Relaxed surfaces of KMg4P3 (Cmcm)

Miller indices refer to the conventional cell with roughly a = 4.3 Å, b = 13.8 Å, c = 12.2 Å. A slab's termination, or an adsorbate's site, needn't be the most stable one. Unless it was free, the lattice is the bulk crystal's, which may come from another functional.

A (010) slab (4 K, 16 Mg and 12 P atoms), relaxed in r2SCAN:
32
Lattice="4.2713 0 0 0 12.0411 0 0 0 27.6572" pbc="T T F"
K 0 3.01 7.817
Mg 0 6.757 8.019
Mg 0 11.305 8.019
P 2.136 0.466 8.287
P 2.136 5.554 8.287
P 0 9.031 9.28
Mg 2.136 7.543 9.958
Mg 2.136 10.519 9.958
Mg 2.136 1.489 10.649
Mg 2.136 4.531 10.649
P 0 3.01 11.394
P 2.136 6.55 12.255
P 2.136 11.511 12.255
Mg 0 0.718 12.826
Mg 0 5.303 12.826
K 0 9.031 12.802
Mg 2.136 6.739 14.831
Mg 2.136 11.323 14.831
K 2.136 3.01 14.855
P 0 0.53 15.402
P 0 5.491 15.402
P 2.136 9.031 16.263
Mg 0 7.51 17.008
Mg 0 10.552 17.008
Mg 0 1.522 17.699
Mg 0 4.498 17.699
P 2.136 3.01 18.378
P 0 6.487 19.37
P 0 11.575 19.37
Mg 2.136 0.736 19.638
Mg 2.136 5.284 19.638
K 2.136 9.031 19.84

A (041) slab (8 K, 32 Mg and 24 P atoms), relaxed in r2SCAN:
64
Lattice="4.2713 0 0 2.1356 25.0867 0 0 0 30.9378" pbc="T T F"
Mg 2.136 21.372 8.02
P 4.271 20.241 8.6
P 2.136 23.861 8.678
K 2.136 17.696 8.82
Mg 2.136 0.228 8.899
Mg 4.271 22.569 9.706
P 4.271 15.371 10.002
Mg 2.136 14.148 10.07
P 2.136 2.004 10.639
Mg 4.271 3.057 11.053
Mg 4.271 19.889 11.139
Mg 2.136 9.793 11.356
P 2.136 12.318 11.917
P 4.271 8.708 11.965
Mg 4.271 16.998 11.994
K 2.136 24.724 11.982
Mg 4.271 13.941 12.16
P 4.271 22.241 12.185
K 2.136 6.223 12.311
P 2.136 18.642 12.285
Mg 4.271 11.101 12.986
Mg 2.136 21.206 13.052
Mg 2.136 2.504 13.224
P 4.271 3.908 13.46
P 4.271 15.518 14.108
Mg 2.136 16.88 14.303
Mg 4.271 8.435 14.525
Mg 4.271 23.159 14.562
P 2.136 0.705 15.242
K 2.136 13.326 15.309
Mg 4.271 5.536 15.429
Mg 4.271 2.339 15.509
P 4.271 10.811 15.463
P 2.136 22.151 15.474
K 4.271 19.635 15.629
P 2.136 7.17 15.695
Mg 2.136 9.803 16.375
Mg 2.136 24.527 16.413
Mg 4.271 16.081 16.635
P 2.136 17.444 16.83
P 4.271 3.967 17.477
Mg 2.136 5.371 17.714
Mg 4.271 11.756 17.886
Mg 2.136 21.861 17.952
K 2.136 1.652 18.627
P 4.271 14.319 18.653
P 2.136 10.721 18.753
Mg 2.136 19.02 18.778
Mg 2.136 15.964 18.944
K 4.271 8.237 18.955
P 4.271 20.644 19.02
P 2.136 24.254 18.973
Mg 4.271 23.169 19.582
Mg 2.136 13.073 19.799
Mg 4.271 4.818 19.885
P 2.136 5.871 20.299
P 2.136 17.59 20.936
Mg 4.271 18.814 20.868
Mg 2.136 10.393 21.232
Mg 2.136 7.647 22.039
K 4.271 15.266 22.118
P 4.271 9.101 22.26
P 2.136 12.721 22.338
Mg 4.271 11.59 22.918

A (113) slab (8 K, 32 Mg and 24 P atoms), relaxed in r2SCAN:
64
Lattice="7.3451 0 0 -3.6194 17.1844 0 0 0 26.4901" pbc="T T F"
Mg 5.515 0.111 8.102
P 3.189 11.491 8.107
K -2.969 14.539 8.05
P 0.606 15.171 8.164
Mg 1.172 12.772 8.613
P 4.161 2.108 8.893
Mg 1.762 2.688 8.854
P 0.474 0.561 8.953
K 4.421 5.29 9.02
Mg 3.038 9.245 9.002
Mg -1.97 11.08 9.098
P 5.48 8.517 9.436
Mg -0.698 17.058 9.394
Mg 0.089 7.009 9.68
P 0.443 4.543 10.026
Mg 6.332 2.273 10.152
Mg 0.841 14.781 10.664
P -0.421 12.256 10.767
P 1.797 8.319 10.983
Mg -0.38 9.631 11.261
Mg -3.107 17.019 11.429
K 2.947 11.605 11.597
Mg 4.31 7.98 11.676
Mg 1.826 5.859 11.841
P 3.053 14.833 11.878
P -0.643 16.428 11.911
K 3.178 2.434 12.153
Mg -1.822 14.181 12.183
Mg -0.834 4.299 12.334
P 4.283 5.523 12.403
P 6.576 1.715 12.888
Mg 1.621 16.561 13.061
Mg -0.379 11.666 13.429
P -1.715 9.328 13.602
P 0.578 5.52 14.087
Mg 5.695 6.744 14.156
K 1.683 8.609 14.337
Mg 3.063 14.046 14.307
Mg 3.035 5.184 14.649
P 1.885 11.8 14.579
P -1.811 13.394 14.612
Mg 0.552 3.063 14.814
K -1.705 16.622 14.893
Mg 4.348 11.208 15.061
Mg 5.241 1.412 15.229
P 3.064 2.724 15.508
P 1.663 15.972 15.723
Mg 0.401 13.447 15.826
Mg -1.471 8.77 16.338
P 4.419 6.5 16.464
Mg 4.773 4.034 16.81
P 6.726 2.526 17.054
Mg 1.94 11.17 17.096
Mg 3.212 17.148 17.392
Mg 1.824 1.798 17.488
K 0.44 5.753 17.47
P 4.387 10.482 17.537
Mg 3.099 8.355 17.636
P 0.701 8.935 17.597
Mg 0.07 15.455 17.878
P 0.636 13.057 18.326
Mg -0.654 10.932 18.388
K 4.211 13.688 18.44
P -1.947 16.736 18.383
